Relaxed structures from a DFT study of interstitial H in amorphous In2O3

They can include metastable forms and reference structures, such as a clean host or a free molecule. Learned potentials proposed many of the starting structures, and made any amorphous part.

A periodic cell (HIn72O108, charge -1), relaxed in HSE06:
181
Lattice="13.5936 0 0 0 13.5936 0 0 0 13.5936" pbc="T T T"
O 3.627 2.877 0.185
O 3.493 11.547 0.195
In 10.877 8.922 0.264
O 0.091 12.411 0.338
In 11.621 12.979 0.358
In 7.388 10.089 0.532
O 8.283 11.866 0.454
O 12.77 4.63 0.677
O 1.131 6.696 0.658
O 4.069 8.604 0.673
In 5.67 7.237 0.809
O 9.631 0.366 0.97
O 12.053 1.463 0.953
In 7.946 4.759 0.977
O 11.817 7.1 1.047
O 5.654 0.518 1.072
In 4.626 4.414 1.24
O 12.967 9.571 1.346
In 10.936 5.3 1.549
In 2.52 9.844 1.534
O 2.548 0.192 1.585
In 0.438 0.897 1.606
In 1.096 4.761 1.689
O 7.026 8.507 1.802
In 4.425 12.491 1.827
O 1.286 2.778 1.867
In 10.173 2.078 2.009
O 8.236 2.897 2.043
O 6.22 5.585 2.078
O 10.089 9.485 2.13
O 9.146 6.159 2.176
In 13.507 7.677 2.218
O 6.029 11.003 2.182
O 3.042 5.253 2.314
In 9.087 12.301 2.273
In 3.16 2.01 2.404
O 11.2 12.203 2.447
In 6.653 1.663 2.52
O 4.998 2.864 2.751
O 11.033 3.75 2.911
In 8.848 8.02 2.966
O 1.737 8.515 3.015
In 11.894 10.232 2.974
O 3.202 11.065 2.984
O 0.467 5.902 3.338
O 7.869 0.138 3.37
In 5.745 9.229 3.447
O 13.504 0.684 3.539
O 4.659 7.454 3.553
O 8.393 11.047 3.806
O 4.817 13.222 3.786
In 2.758 6.693 3.861
O 12.573 8.464 4.008
In 6.568 12.133 4.049
O 10.508 1.287 4.108
In 6.225 6.059 4.116
In 11.937 13.153 4.215
O 2.584 2.273 4.373
O 7.229 7.951 4.373
O 13.104 11.208 4.445
In 11.344 3.108 4.811
O 9.839 8.535 4.854
In 0.841 9.222 4.851
In 3.551 11.854 4.882
O 5.433 10.557 5.009
In 0.879 1.493 5.238
O 5.584 4.451 5.249
O 8.055 5.563 5.161
In 8.882 0.44 5.29
O 13.307 3.312 5.319
In 0.573 5.193 5.302
O 2.635 5.053 5.39
O 10.355 12.417 5.528
O 7.472 1.976 5.632
In 3.917 3.275 5.55
O 1.61 7.427 5.63
In 9.383 10.525 5.552
O 2.017 13.189 5.594
In 11.559 8.015 5.933
O 2.099 10.526 5.947
O 12.826 0.124 6.068
O 7.182 12.689 6.06
In 7.379 3.963 6.189
In 8.402 7.378 6.164
In 0.467 11.925 6.22
H 4.499 7.072 6.294
O 4.505 1.439 6.383
O 10.441 3.752 6.512
O 12.802 6.241 6.457
O 13.141 9.212 6.657
O 7.894 9.53 6.736
In 6.3 0.81 6.962
In 6.22 10.897 7.016
O 4.361 12.062 6.958
O 10.263 6.924 7.17
In 3.044 0.273 7.343
O 9.405 0.652 7.33
O 1.484 1.731 7.285
In 3.519 5.968 7.262
O 10.528 10.018 7.28
In 11.36 13.3 7.491
O 4.039 3.997 7.586
In 0.611 7.628 7.588
In 11.469 5.21 7.731
O 7.406 6.792 7.9
In 3.165 10.469 7.877
O 13.019 11.821 8.034
In 9.748 2.621 8.183
O 7.757 3.614 8.2
O 5.067 9.592 8.207
O 11.682 1.653 8.426
O 1.691 6.139 8.553
O 1.871 9.063 8.635
In 8.912 9.709 8.601
In 12.204 9.975 8.602
In 0.15 2.242 8.721
O 7.565 11.425 8.695
O 2.27 12.265 8.681
O 13.12 4.221 8.76
O 6.827 0.788 8.932
In 5.933 7.811 8.986
O 12.615 7.968 9.015
O 3.934 0.944 9.108
O 4.251 6.692 9.111
O 10.174 4.51 9.226
In 8.574 13.241 9.177
In 3.899 2.981 9.294
In 8.229 5.473 9.312
O 10.622 12.623 9.355
In 2.61 7.628 9.922
In 0.507 12.356 9.895
O 9.268 1.541 10.014
O 7.496 8.999 10.001
O 10.475 9.606 10.026
O 2.006 3.171 10.127
O 13.446 0.706 10.158
In 7.276 2.352 10.313
In 0.686 4.988 10.296
In 3.614 13.045 10.432
In 11.337 1.051 10.501
O 6.669 6.476 10.523
In 11.366 7.638 10.602
In 6.798 10.89 10.691
O 5.321 3.252 10.821
O 9.537 6.656 10.815
O 12.844 10.944 10.769
O 4.839 11.474 10.832
O 8.066 4.161 11.049
O 8.485 12.073 11.136
O 12.148 5.717 11.243
In 10.683 11.4 11.169
O 1.402 6.687 11.398
O 1.962 12.136 11.381
In 10.237 4.524 11.464
O 3.692 8.431 11.453
O 11.47 2.811 11.601
In 7.965 7.725 11.737
In 6.076 5.009 11.889
O 7.071 1.098 12.031
O 3.568 0.81 12.08
O 10.706 13.394 12.083
In 2.257 2.609 12.207
O 0.795 4.12 12.283
O 12.307 8.39 12.328
O 6.251 9.762 12.447
In 4.138 10.162 12.396
In 8.569 13.492 12.75
In 13.169 6.401 12.897
In 13.428 10.341 12.87
O 0.818 1.346 13.049
In 5.319 1.757 12.988
In 2.74 7.351 13.019
O 8.957 8.968 13.043
In 12.851 2.879 13.096
O 11.319 10.953 13.143
O 4.401 5.927 13.207
O 7.199 6.391 13.2
In 2.044 13.091 13.19
O 1.68 9.464 13.267
O 6.273 3.686 13.562
O 9.819 4.456 13.564
